Relaxed structures: amorphous SiO2/HfO2 with an oxide layer of 75% Mo and 25% Ac

Each slab has the added oxide between SiO2 below and HfO2 above. Learned potentials melted, quenched and relaxed it. DFT then relaxed only its middle, for up to 12 steps.

A slab (Ac2Hf24Mo6O117Si24), relaxed in r2SCAN:
173
Lattice="10.5 0 0 0 10.5 0 0 0 31" pbc="T T F"
O 7.487 4.775 5.375
O 4.785 4.361 5.484
O 6.222 2.207 5.647
O 2.153 3.563 5.844
O 9.976 4.324 5.808
O 9.567 6.902 5.84
Si 6.265 3.812 5.933
O 0.274 1.742 6.134
Si 8.825 5.439 6.138
O 1.538 8.068 6.06
O 9.984 9.557 6.229
O 6.051 10.086 6.207
O 8.296 1.01 6.301
Si 0.625 3.317 6.378
Si 3.409 4.463 6.367
O 2.889 5.972 6.389
O 4.306 8.141 6.464
Si 6.728 1.001 6.631
Si 10.488 8.053 6.578
Si 9.77 0.587 6.721
Si 2.859 7.511 6.829
Si 5.507 8.925 7.21
O 6.395 3.799 7.554
O 8.242 5.737 7.624
O 6.797 7.999 7.648
O 0.604 3.731 7.932
O 3.838 4.085 7.901
O 0.049 7.833 8.23
O 9.853 0.628 8.328
O 6.477 1.127 8.259
Si 7.15 6.618 8.441
O 2.609 7.785 8.412
O 4.895 9.647 8.529
Si 5.287 4.387 8.563
O 5.663 5.964 8.629
Si 1.242 8.123 9.274
Si 5.848 0.138 9.378
Si 0.976 3.425 9.454
O 1.375 1.842 9.599
Si 0.276 0.622 9.675
O 1.015 9.672 9.813
O 7.764 6.732 9.937
O 5.387 3.744 10.026
O 1.996 4.511 10.085
O 10.048 3.631 10.189
O 6.9 9.67 10.191
O 5.024 0.955 10.483
O 1.101 7.044 10.468
O 9.762 1.098 10.923
O 7.695 2.848 10.937
Si 1.839 5.753 11.136
Si 9.268 2.652 11.193
Si 6.328 3.647 11.335
Si 7.702 6.406 11.523
O 5.082 8.189 11.467
O 3.288 6.282 11.607
Si 6.44 9.043 11.633
O 6.63 5.186 11.821
Si 5.147 1.096 12.108
O 9.079 5.842 12.119
O 7.492 7.914 12.195
Si 3.818 7.634 12.329
O 2.737 8.834 12.298
O 5.626 2.632 12.403
O 1.022 5.181 12.414
O 6.24 10.406 12.547
O 3.713 0.822 12.74
O 9.635 3.235 12.679
Si 10.035 4.822 12.939
O 1.188 0.196 13.277
Si 2.674 10.171 13.262
O 4.187 7.3 13.866
Ac 9.631 10.261 14.227
O 9.895 5.067 14.525
O 10.215 7.993 14.736
O 3.34 9.645 14.671
O 5.952 9.113 15.122
Mo 4.397 8.316 15.474
Mo 10.054 6.526 15.737
O 0.642 0.219 16.026
O 5.531 1.151 15.983
O 5.147 6.482 16.066
O 8.081 10.445 16.105
O 3.114 8.136 16.726
O 0.885 6.317 16.792
O 8.708 6.718 16.775
Mo 6.429 10.482 16.788
O 4.42 3.933 17.077
O 7.353 3.096 17.177
O 5.275 8.995 17.375
Mo 4.987 5.449 17.509
Mo 0.84 10.364 17.731
O 9.625 4.341 18.014
O 0.119 8.812 18.017
O 2.611 10.386 18.176
O 6.635 5.344 18.379
O 3.727 6.317 18.441
O 6.592 0.566 18.475
O 10.342 1.067 18.55
Mo 8.056 3.85 18.52
Hf 3.718 8.661 18.729
Ac 10.279 6.631 19.366
O 8.215 2.509 19.808
O 2.166 7.872 19.87
O 8.108 7.693 20.133
O 4.447 10.034 20.144
O 8.241 5.048 20.241
O 4.961 7.589 20.201
O 1.57 5.163 20.34
O 4.862 2.125 20.35
O 1.451 2.329 20.365
Hf 6.646 1.074 20.511
O 4.941 5.002 20.463
O 1.372 10.318 20.455
O 8.459 10.479 20.516
Hf 10.241 1.039 20.673
Hf 3.083 1.141 20.747
Hf 3.25 6.215 20.697
Hf 6.653 6.395 20.693
O 10.279 7.869 21.568
Hf 1.36 3.791 21.837
Hf 8.474 8.882 21.77
O 10.017 2.545 21.946
O 6.788 2.564 21.936
Hf 4.937 3.581 21.893
Hf 8.461 3.846 21.909
Hf 1.465 8.883 21.87
Hf 4.885 8.915 21.892
O 6.447 10.352 22.149
O 3.158 2.552 22.18
O 3.188 7.707 22.164
O 6.64 7.795 22.175
O 10.148 5.01 22.345
O 6.714 5.106 22.342
O 3.187 10.326 22.344
O 3.166 5.021 22.355
O 10.206 10.281 22.361
O 1.41 3.907 23.988
O 4.912 3.904 23.987
O 8.407 3.906 23.986
O 1.414 9.157 23.992
O 4.908 9.155 23.986
O 8.409 9.155 23.989
O 1.41 1.185 24.184
O 4.908 1.183 24.185
O 8.409 1.182 24.183
O 1.41 6.435 24.183
O 4.91 6.433 24.181
O 8.41 6.434 24.183
Hf 3.159 0.07 24.474
Hf 6.657 0.071 24.471
Hf 10.159 0.072 24.474
Hf 3.16 5.321 24.469
Hf 6.659 5.321 24.47
Hf 10.159 5.322 24.47
Hf 1.409 2.658 25.573
Hf 4.909 2.658 25.574
Hf 8.408 2.659 25.571
Hf 1.411 7.906 25.575
Hf 4.91 7.907 25.571
Hf 8.41 7.907 25.574
O 3.16 3.953 25.945
O 6.659 3.955 25.947
O 10.156 3.954 25.944
O 6.657 9.204 25.945
O 10.159 9.203 25.949
O 3.157 1.511 26
O 6.66 1.512 25.995
O 10.159 1.513 25.998
O 3.161 6.76 25.996
O 6.66 6.762 25.995
O 10.161 6.761 25.997
O 3.163 9.202 25.951

A slab (Ac2Hf24Mo6O117Si24), relaxed in r2SCAN:
173
Lattice="10.5 0 0 0 10.5 0 0 0 31" pbc="T T F"
O 8.751 1.072 5.438
O 0.899 1.515 5.555
O 9.747 3.645 5.646
O 7.981 8.925 5.715
O 6.188 0.344 5.916
O 9.071 6.394 5.922
O 3.649 1.097 5.97
Si 9.928 2.061 6.026
Si 7.746 10.481 6.155
O 7.373 4.471 6.294
Si 8.949 4.845 6.427
Si 2.13 1.106 6.553
Si 8.864 7.868 6.597
O 10.311 8.581 6.676
Si 5.07 1.144 6.768
O 5.533 2.681 6.934
O 1.906 10.106 7.13
Si 6.373 3.944 7.445
O 9.815 1.931 7.655
O 2.064 2.247 7.687
O 8.029 0.079 7.761
O 5.334 5.141 7.786
Si 0.784 9.171 7.813
O 9.45 4.824 7.984
O 8.181 7.773 8.082
O 4.922 0.519 8.268
O 1.421 7.861 8.499
Si 9.256 0.728 8.594
O 7.304 3.575 8.739
O 10.433 10.126 8.825
O 3.167 4.187 8.935
Si 2.384 2.801 9.15
Si 4.35 5.271 9.054
O 3.718 6.763 9.134
Si 8.367 4.759 9.244
O 6.075 8.635 9.36
Si 4.935 9.821 9.427
Si 7.474 7.75 9.522
Si 2.625 7.797 9.576
O 3.425 9.204 9.551
O 0.911 3.081 9.729
O 7.54 6.111 9.7
O 8.732 1.315 9.992
O 3.06 1.73 10.163
O 5.17 5.121 10.419
O 9.229 4.358 10.53
O 8.318 8.427 10.751
O 5.065 0.11 10.85
Si 0.121 3.67 10.984
O 2.023 7.254 10.974
Si 4.104 1.327 11.322
Si 8.822 1.566 11.598
O 5.004 2.606 11.581
O 1.106 4.743 11.646
O 10.16 2.435 11.936
Si 5.094 5.579 11.969
Si 2.011 6.01 12.036
O 8.931 0.102 12.247
O 7.549 2.363 12.167
O 5.611 7.089 12.242
Si 8.584 9.037 12.243
O 3.501 5.479 12.358
Si 6.141 2.963 12.683
O 6.121 4.583 12.73
O 3.337 0.922 12.751
O 9.844 8.342 12.991
O 7.244 8.837 13.136
O 1.251 6.637 13.292
O 1.894 9.175 13.636
Si 0.711 8.053 13.769
Mo 5.803 8 13.98
O 4.516 9.161 14.013
O 5.657 2.377 14.073
Mo 2.899 0.14 14.36
O 5 6.359 14.568
O 1.489 0.916 14.883
O 9.64 2.209 15.427
O 2.469 5.988 15.408
O 0.621 7.881 15.413
O 6.543 8.161 15.578
O 3.985 0.817 15.66
Si 4.071 5.75 15.746
O 8.768 9.457 15.788
O 6.787 0.828 15.897
Hf 5.473 2.552 16.038
O 4.398 4.255 16.145
O 7.131 3.663 16.246
O 9.763 4.864 16.445
O 2.675 9.282 16.412
Mo 8.912 3.388 16.498
Mo 2.135 7.524 16.455
Mo 7.3 9.86 16.708
O 4.015 6.924 16.925
Ac 10.497 0.362 17.174
O 5.587 9.468 17.657
Hf 3.821 0.162 17.939
O 5.095 1.813 17.91
O 2.096 1.232 18.042
O 9.151 2.446 18.036
O 1.446 7.196 17.969
O 8.199 10.447 18.083
O 8.442 7.872 18.456
Ac 5.383 7.416 19.09
O 3.272 8.968 19.334
O 7.128 3.529 19.744
O 0.032 0.877 19.757
O 3.611 3.402 19.767
O 0.005 6.205 19.822
O 3.426 6.206 19.806
O 3.837 0.867 19.877
O 0.208 3.398 19.852
O 7.443 6.245 19.908
O 0.153 8.658 19.862
O 7.113 1.048 19.989
Hf 1.903 2.259 20.029
Hf 5.426 2.321 20.041
Mo 9.015 7.354 20.01
Hf 8.854 2.306 20.132
Hf 1.87 7.495 20.144
O 5.486 9.018 20.989
O 8.565 8.827 21.108
Hf 3.652 4.842 21.313
Hf 3.71 9.993 21.317
Hf 0.17 10.116 21.299
Hf 0.166 4.777 21.378
Hf 7.085 4.862 21.373
Hf 7.047 10.217 21.414
O 1.925 3.689 21.613
O 5.376 3.664 21.564
O 8.88 3.689 21.608
O 1.98 8.915 21.603
O 1.858 0.943 21.661
O 8.947 0.886 21.798
O 5.352 0.961 21.847
O 1.801 6.231 21.792
O 5.404 6.151 21.762
O 8.966 6.257 21.816
O 3.639 5.05 23.464
O 0.147 5.057 23.466
O 7.14 5.051 23.461
O 0.139 10.307 23.461
O 3.64 10.302 23.459
O 7.144 10.3 23.46
O 0.142 2.335 23.652
O 3.641 2.328 23.656
O 7.144 2.327 23.655
O 0.143 7.583 23.655
O 3.642 7.576 23.658
O 7.143 7.577 23.656
Hf 1.89 1.216 23.942
Hf 5.391 1.214 23.943
Hf 8.894 1.215 23.945
Hf 5.392 6.463 23.947
Hf 8.894 6.466 23.946
Hf 1.892 6.464 23.95
Hf 0.143 3.8 25.047
Hf 3.641 3.799 25.047
Hf 7.143 3.799 25.045
Hf 7.144 9.05 25.044
Hf 0.143 9.053 25.045
Hf 3.643 9.05 25.044
O 1.892 5.094 25.426
O 5.39 5.092 25.419
O 8.889 5.093 25.417
O 1.89 10.345 25.414
O 5.392 10.343 25.416
O 8.89 10.343 25.42
O 1.89 2.651 25.471
O 5.393 2.651 25.469
O 8.894 2.651 25.473
O 1.892 7.904 25.474
O 5.393 7.902 25.47
O 8.894 7.902 25.472

A slab (Ac2Hf24Mo6O117Si24), relaxed in r2SCAN:
173
Lattice="10.5 0 0 0 10.5 0 0 0 31" pbc="T T F"
O 8.5 3.417 5.081
O 6.526 1.433 5.599
Si 7.221 2.867 6
O 3.839 0.305 6.169
O 5.876 3.805 6.213
Si 9.366 3.855 6.47
Si 5.399 0.698 6.565
O 9.153 5.465 6.623
O 0.466 3.497 6.69
O 6.089 9.77 6.833
O 1.533 9.385 7.02
Si 2.679 0.043 7.317
O 3.312 3.668 7.314
O 8.234 2.994 7.353
O 7.688 7.738 7.411
O 1.906 1.447 7.548
Si 4.943 3.433 7.524
Si 1.785 3.06 7.615
Si 8.811 6.591 7.744
O 5.182 1.82 7.756
O 10.291 7.312 7.936
Si 6.584 8.789 8
Si 1.046 8.331 8.199
O 2.461 7.602 8.642
O 5.242 8.067 8.623
O 5.672 4.279 8.704
O 3.459 9.999 8.663
O 8.081 5.749 8.941
O 7.314 9.8 9.049
O 1.367 3.552 9.112
Si 3.756 8.474 9.194
O 0.505 9.265 9.413
Si 6.898 4.877 9.685
Si 2.143 3.892 10.46
O 3.688 3.388 10.572
O 7.52 3.646 10.557
Si 7.458 9.428 10.617
O 8.806 8.575 10.712
O 2.182 5.479 10.835
O 6.37 5.919 10.847
O 3.645 8.469 10.784
Si 10.391 8.745 10.845
O 0.325 7.211 11.219
O 6.333 8.454 11.218
O 7.389 0.278 11.468
O 1.258 3.142 11.602
Si 1.443 6.351 11.981
Si 6.368 7.029 12.04
O 0.166 9.788 12.047
Si 4.332 3.118 12.059
O 4.41 1.485 12.15
Si 7.388 3.648 12.205
Si 3.729 8.084 12.331
O 5.745 3.752 12.42
O 4.848 6.993 12.694
O 2.345 7.414 12.787
O 8.283 4.738 12.898
Si 7.46 0.707 13.02
O 7.767 2.259 12.974
Si 1.64 3.688 13.075
O 3.263 3.757 13.128
O 0.988 5.224 13.134
O 4.066 9.412 13.2
Si 4.405 0.489 13.414
O 7.249 7.203 13.371
Si 10.116 9.667 13.607
O 6.023 0.364 13.833
O 8.613 10.368 13.774
O 10.005 8.166 14.057
O 1.111 2.676 14.185
O 3.201 1.019 14.345
O 0.675 0.066 14.452
Ac 9.283 6.021 14.605
Si 1.662 1.254 14.827
Ac 5.965 8.432 15.293
O 0.992 6.706 16.031
O 3.852 7.501 16.013
O 3.003 4.869 16.332
O 4.719 10.3 16.324
O 1.673 1.559 16.41
O 7.695 6.815 16.368
O 0.498 4.061 16.543
Mo 2.539 6.584 16.791
O 4.065 2.579 16.876
Mo 1.996 3.355 17.009
O 7.374 3.625 17.458
O 1.621 8.824 17.545
Mo 4.426 1.003 17.601
O 6.801 8.813 17.776
Mo 7.671 7.365 18.107
O 9.481 8.031 18.143
O 3.05 0.636 18.628
O 5.882 1.032 18.601
O 9.121 5.483 18.649
O 2.515 6.42 18.57
O 2.044 3.445 18.683
O 6.363 6.265 18.675
O 10.096 0.031 18.762
O 9.666 2.679 18.785
Mo 8.343 3.826 18.821
Mo 0.457 8.983 18.788
O 7.666 2.423 20.215
O 0.572 7.546 20.175
O 7.91 7.481 20.251
O 1.433 9.753 20.289
Hf 9.433 1.186 20.462
O 4.336 2.192 20.494
O 4.337 4.939 20.506
O 7.766 4.869 20.523
O 4.342 7.412 20.476
O 7.806 10.347 20.508
O 0.873 1.859 20.64
O 0.809 4.998 20.637
O 4.435 10.158 20.617
Hf 2.657 6.148 20.689
Hf 2.698 0.951 20.775
Hf 6.021 0.972 20.757
Hf 9.579 6.169 20.8
Hf 5.987 6.252 20.752
Hf 7.883 8.91 21.944
Hf 0.861 3.478 22.007
Hf 4.322 3.563 22.011
Hf 0.844 8.816 22.026
Hf 4.348 8.779 22.009
O 9.475 2.487 22.077
Hf 7.75 3.568 22.1
O 2.493 7.616 22.115
O 6.184 7.713 22.158
O 9.581 7.671 22.219
O 9.723 10.247 22.22
O 2.616 2.433 22.286
O 6.107 2.399 22.273
O 2.626 4.94 22.434
O 6.086 4.989 22.449
O 9.502 4.984 22.471
O 2.581 10.195 22.472
O 6.148 10.206 22.472
O 0.854 3.836 24.121
O 4.351 3.829 24.123
O 7.848 3.832 24.125
O 0.852 9.086 24.122
O 4.353 9.08 24.114
O 7.853 9.084 24.118
O 0.854 1.112 24.308
O 4.354 1.107 24.316
O 7.855 1.111 24.311
O 0.851 6.363 24.319
O 4.352 6.354 24.31
O 7.854 6.359 24.313
Hf 2.599 5.244 24.605
Hf 6.102 5.24 24.604
Hf 9.603 5.246 24.606
Hf 2.603 10.494 24.6
Hf 6.104 10.494 24.6
Hf 9.604 10.495 24.601
Hf 0.854 2.579 25.703
Hf 4.353 2.578 25.707
Hf 7.854 2.577 25.706
Hf 0.853 7.833 25.707
Hf 4.354 7.828 25.698
Hf 7.854 7.83 25.701
O 2.602 1.429 26.129
O 6.106 1.431 26.128
O 9.604 1.429 26.129
O 2.599 3.871 26.079
O 6.099 3.873 26.083
O 9.605 3.871 26.076
O 2.605 6.682 26.13
O 6.103 6.681 26.124
O 9.601 6.683 26.135
O 2.605 9.123 26.073
O 6.102 9.122 26.072
O 9.602 9.125 26.074

A slab (Ac2Hf24Mo6O117Si24), relaxed in r2SCAN:
173
Lattice="10.5 0 0 0 10.5 0 0 0 30" pbc="T T F"
O 1.021 2.878 5.036
O 8.848 3.365 5.015
O 9.662 0.844 5.166
O 3.728 3.622 5.201
O 1.872 5.429 5.222
O 8.555 5.945 5.245
O 8.934 8.699 5.163
O 5.6 1.878 5.504
O 6.349 4.383 5.497
Si 10.038 2.383 5.555
Si 2.183 3.877 5.631
Si 7.954 4.515 5.762
O 3.03 7.819 5.85
Si 5.149 3.364 5.949
Si 8.817 10.15 5.898
Si 9.135 7.288 5.964
O 4.617 9.996 6.018
O 7.244 10.468 6.014
O 0.26 7.228 6.142
Si 1.817 6.752 6.177
Si 5.798 0.552 6.394
Si 4.233 8.568 6.684
O 5.679 7.827 6.879
O 10.024 2.492 7.183
O 2.139 3.711 7.252
O 8.223 7.359 7.323
O 8.171 4.303 7.377
O 9.385 9.998 7.399
O 4.959 3.397 7.577
O 2.187 6.271 7.689
O 5.723 0.973 7.976
Si 6.803 7.678 8.049
Si 9.48 3.697 8.125
O 0.044 4.913 8.228
O 3.749 8.803 8.198
O 1.15 9.013 8.196
Si 1.66 4.864 8.284
Si 5.485 2.389 8.721
Si 10.202 9.527 8.68
O 6.244 6.462 8.977
O 7.043 8.884 9.134
Si 2.467 8.873 9.151
O 9.376 2.932 9.542
O 6.735 3.063 9.506
O 10.187 0.348 9.596
O 9.521 8.41 9.658
O 2.072 4.679 9.845
O 4.405 2.033 9.853
O 2.469 7.565 10.093
O 2.533 10.095 10.221
Si 10.134 1.752 10.345
Si 8.075 8.561 10.379
O 1.186 2.17 10.528
Si 6.112 6.502 10.595
Si 6.791 3.663 11.037
O 5.861 5.006 11.1
O 7.524 7.2 11.107
O 4.898 7.417 11.164
Si 1.586 5.143 11.344
Si 4.63 1.892 11.448
O 0.253 5.976 11.489
Si 3.309 7.374 11.466
O 8.104 9.724 11.506
O 8.17 4.032 11.682
O 9.451 1.552 11.825
Si 2.9 10.204 11.804
O 4.39 0.357 11.919
O 6.043 2.491 11.909
Si 1.898 2.357 11.969
O 3.438 2.795 12.036
O 2.853 5.936 12.013
O 1.227 3.814 12.392
O 2.943 8.686 12.42
O 1.877 0.777 12.531
Mo 8.433 0.368 12.953
Ac 9.483 5.06 13.213
O 6.869 0.516 13.559
O 9.282 9.873 14.077
O 8.768 2.16 14.42
O 8.979 7.271 14.511
O 2.508 2.436 14.633
O 3.08 6.433 14.573
O 7.474 4.593 14.904
O 0.453 4.126 15.408
O 1.542 8.903 15.479
Mo 7.699 3.01 15.571
O 4.489 8.631 15.597
Mo 3.028 7.704 15.666
O 7.108 9.206 15.69
O 6.172 2.151 15.816
Mo 8.568 8.295 15.845
Mo 1.536 2.88 15.941
O 0.587 1.262 16.438
O 9.812 9.428 16.656
Ac 5.427 0.14 16.943
Mo 1.095 10.058 16.869
O 8.441 3.198 17.188
O 2.635 3.373 17.239
O 8.261 7.161 17.187
O 2.856 10.48 17.159
O 2.804 7.001 17.285
O 1.071 9.403 18.554
O 6.464 9.312 18.777
O 6.871 1.58 18.946
O 4.215 1.538 19.044
O 7.001 5.074 19.021
O 1.677 1.669 19.138
O 1.756 5.095 19.145
O 4.263 5.083 19.121
O 9.505 5.111 19.086
O 9.387 1.551 19.19
Hf 8.243 6.713 19.238
O 3.841 8.687 19.19
Hf 8.177 3.347 19.281
Hf 3.027 6.706 19.322
O 9.093 8.667 19.277
Hf 2.861 3.385 19.387
Hf 2.844 10.499 19.48
Hf 8.049 10.456 19.56
O 6.673 7.061 20.509
O 1.41 7.151 20.466
Hf 5.459 8.732 20.537
Hf 0.286 1.669 20.637
Hf 5.554 1.679 20.616
Hf 0.324 5.15 20.596
Hf 5.635 5.147 20.572
Hf 0.121 8.698 20.629
O 6.724 3.357 20.793
O 1.448 3.399 20.9
O 1.415 10.319 20.89
O 4.185 3.35 21.032
O 9.428 3.414 21.011
O 9.429 6.842 21.042
O 4.207 6.872 21.042
O 6.701 10.428 21.036
O 9.405 10.423 21.128
O 4.156 10.452 21.074
O 0.068 1.655 22.724
O 5.321 1.658 22.743
O 0.069 5.15 22.728
O 5.319 5.157 22.743
O 0.069 8.656 22.726
O 5.322 8.652 22.742
O 2.793 1.654 22.931
O 8.04 1.651 22.927
O 2.795 5.151 22.933
O 8.04 5.153 22.921
O 2.796 8.655 22.932
O 8.041 8.651 22.918
Hf 3.911 3.402 23.229
Hf 9.158 3.403 23.206
Hf 3.912 6.904 23.226
Hf 9.159 6.902 23.206
Hf 3.909 10.405 23.225
Hf 9.157 10.402 23.205
Hf 1.317 1.652 24.314
Hf 6.576 1.65 24.325
Hf 1.321 5.149 24.316
Hf 6.576 5.152 24.322
Hf 6.578 8.649 24.32
Hf 1.32 8.653 24.313
O 0.026 3.401 24.681
O 2.468 3.399 24.75
O 5.282 3.406 24.702
O 7.724 3.403 24.738
O 0.027 6.903 24.68
O 2.467 6.902 24.742
O 5.28 6.903 24.702
O 7.725 6.902 24.736
O 0.024 10.408 24.679
O 2.466 10.402 24.746
O 5.28 10.405 24.697
O 7.724 10.396 24.739

A slab (Ac2Hf24Mo6O117Si24), relaxed in r2SCAN:
173
Lattice="10.5 0 0 0 10.5 0 0 0 31" pbc="T T F"
O 0.058 4.29 5.31
O 0.013 8.662 5.302
O 9.067 2.102 5.419
O 8.322 10.027 5.381
O 1.52 6.485 5.553
O 8.272 7.332 5.576
O 2.578 8.879 5.642
O 6.614 1.457 5.7
O 2.605 4.09 5.675
O 8.034 4.657 5.772
Si 9.26 3.594 5.979
Si 1.323 4.971 6.05
Si 1.286 8.006 6.031
Si 9.034 8.709 5.952
Si 8.101 0.973 6.055
O 4.821 10.1 6.066
O 4.25 2.17 6.159
O 4.728 7.453 6.196
O 4.949 4.838 6.498
Si 3.943 8.838 6.492
Si 5.319 1.043 6.555
Si 3.852 3.66 6.588
Si 8.076 6.075 6.579
Si 5.199 6.271 7.202
O 6.773 6.34 7.463
O 9.481 3.463 7.596
O 1.049 8.034 7.643
O 9.126 8.83 7.576
O 8.233 0.871 7.678
O 1.112 4.947 7.678
O 9.29 6.03 7.661
O 5.707 0.946 8.146
O 3.523 3.583 8.148
O 3.565 8.89 8.071
Si 10.117 4.784 8.3
O 4.507 6.543 8.65
Si 10.39 8.672 8.579
Si 7.152 0.854 8.897
O 1.491 1.993 8.925
O 0.382 10.077 9.197
Si 3.839 7.899 9.33
Si 2.777 2.916 9.362
O 7.432 2.14 9.832
O 9.989 7.673 9.788
Si 0.731 0.962 9.934
O 10.08 4.674 9.883
O 7.303 10.06 9.878
O 3.76 1.938 10.207
O 2.688 7.24 10.321
O 2.352 4.108 10.377
O 4.591 8.904 10.369
O 9.909 1.687 10.459
O 7.602 6.551 10.544
O 5.944 4.053 10.682
Si 8.992 7.316 11.005
Si 8.474 2.065 11.065
O 1.687 0.739 11.232
Si 9.863 4.604 11.487
Mo 6.384 5.454 11.488
O 4.854 6.417 11.535
Si 7.527 9.871 11.505
Si 3.122 1.428 11.609
O 8.612 3.561 11.737
O 8.646 8.713 11.736
Si 3.297 6.852 11.794
O 8.017 0.839 12.038
Si 2.168 4.105 11.989
O 9.648 6.151 11.951
Si 4.605 9.313 11.976
O 4.041 0.303 12.243
O 6.202 9.329 12.245
O 0.591 3.971 12.29
O 2.624 5.58 12.512
O 2.909 2.763 12.551
O 3.535 8.227 12.638
O 6.782 5.09 13.116
O 6.243 1.629 14.34
O 4.748 9.651 14.509
O 1.446 7.213 15.137
O 9.958 4.909 15.227
Mo 5.91 0.238 15.34
O 9.176 7.559 15.298
O 7.351 9.664 15.26
Ac 7.516 3.884 15.468
Mo 10.498 6.482 15.848
Ac 2.585 9.424 15.767
O 0.253 10.386 15.985
O 4.231 0.831 16.322
O 6.836 6.144 16.292
Hf 7.632 7.987 16.606
O 0.952 2.357 16.9
O 6.629 1.229 16.969
O 2.14 5.098 17.071
O 5.622 3.876 17.306
O 6.022 9.176 17.341
Mo 0.305 0.88 17.449
O 3.741 8.153 17.39
O 8.317 4.2 17.584
O 10.391 6.737 17.589
Hf 4.822 2.129 17.738
O 9.021 1.488 17.755
O 8.741 9.253 17.882
O 1.916 10.478 17.995
Hf 6.744 5.341 18.34
O 7.855 6.993 18.429
Hf 7.407 0.097 18.509
O 3.042 2.713 18.49
Mo 2.03 4.216 18.528
Mo 4.827 8.341 18.777
O 0.329 3.96 18.941
O 5.166 6.638 19.111
Hf 8.995 3.081 19.167
O 5.52 1.367 19.392
O 0.182 0.86 19.534
Hf 9.541 7.659 19.468
O 0.882 8.358 19.578
O 6.369 9.129 19.686
O 2.839 5.119 19.842
O 7.459 4.261 19.911
O 3.678 9.134 19.895
Hf 1.722 9.948 20.037
O 7.93 1.345 20.104
O 9.684 6.098 20.595
O 8.851 9.2 20.748
O 9.543 3.022 21.122
Hf 6.129 1.828 21.293
O 7.141 6.728 21.278
Hf 9.586 1.005 21.481
Hf 7.159 8.611 21.579
Hf 8.424 5.043 21.724
O 4.694 3.12 21.753
O 0.832 10.386 21.792
Hf 3.169 4.706 21.864
O 5.97 10.413 21.935
O 1.861 3.374 22.108
O 7.143 3.418 22.333
O 2.019 6.142 22.526
O 8.035 0.899 22.964
O 10.379 1.55 23.325
O 10.019 4.761 23.366
O 2.833 9.262 23.39
O 7.864 5.839 23.512
O 4.447 5.053 23.628
O 8.036 8.669 23.568
O 5.352 8.427 23.71
Hf 0.955 3.222 23.874
Hf 5.939 3.534 23.895
Hf 1.241 10.376 23.91
O 5.244 1.612 24.05
Hf 6.381 10.273 23.977
Hf 0.847 6.483 24.131
O 0.389 8.452 24.246
O 2.268 1.772 24.401
Hf 6.519 6.956 24.657
Hf 8.939 1.458 24.82
O 7.572 2.953 24.941
O 1.883 4.678 24.88
Hf 8.727 4.766 25.037
Hf 3.727 8.592 25.113
O 6.449 5.029 25.343
O 2.43 7.006 25.339
Hf 9.112 8.736 25.279
O 10.26 0.008 25.43
Hf 3.737 5.266 25.443
Hf 3.854 1.363 25.483
O 10.035 3.146 25.463
O 9.81 6.425 25.523
O 7.761 10.414 25.485
O 2.532 10.155 25.642
O 5.045 10.173 25.603
O 4.816 6.979 25.876
O 4.184 3.313 25.958
O 7.578 7.714 26.05
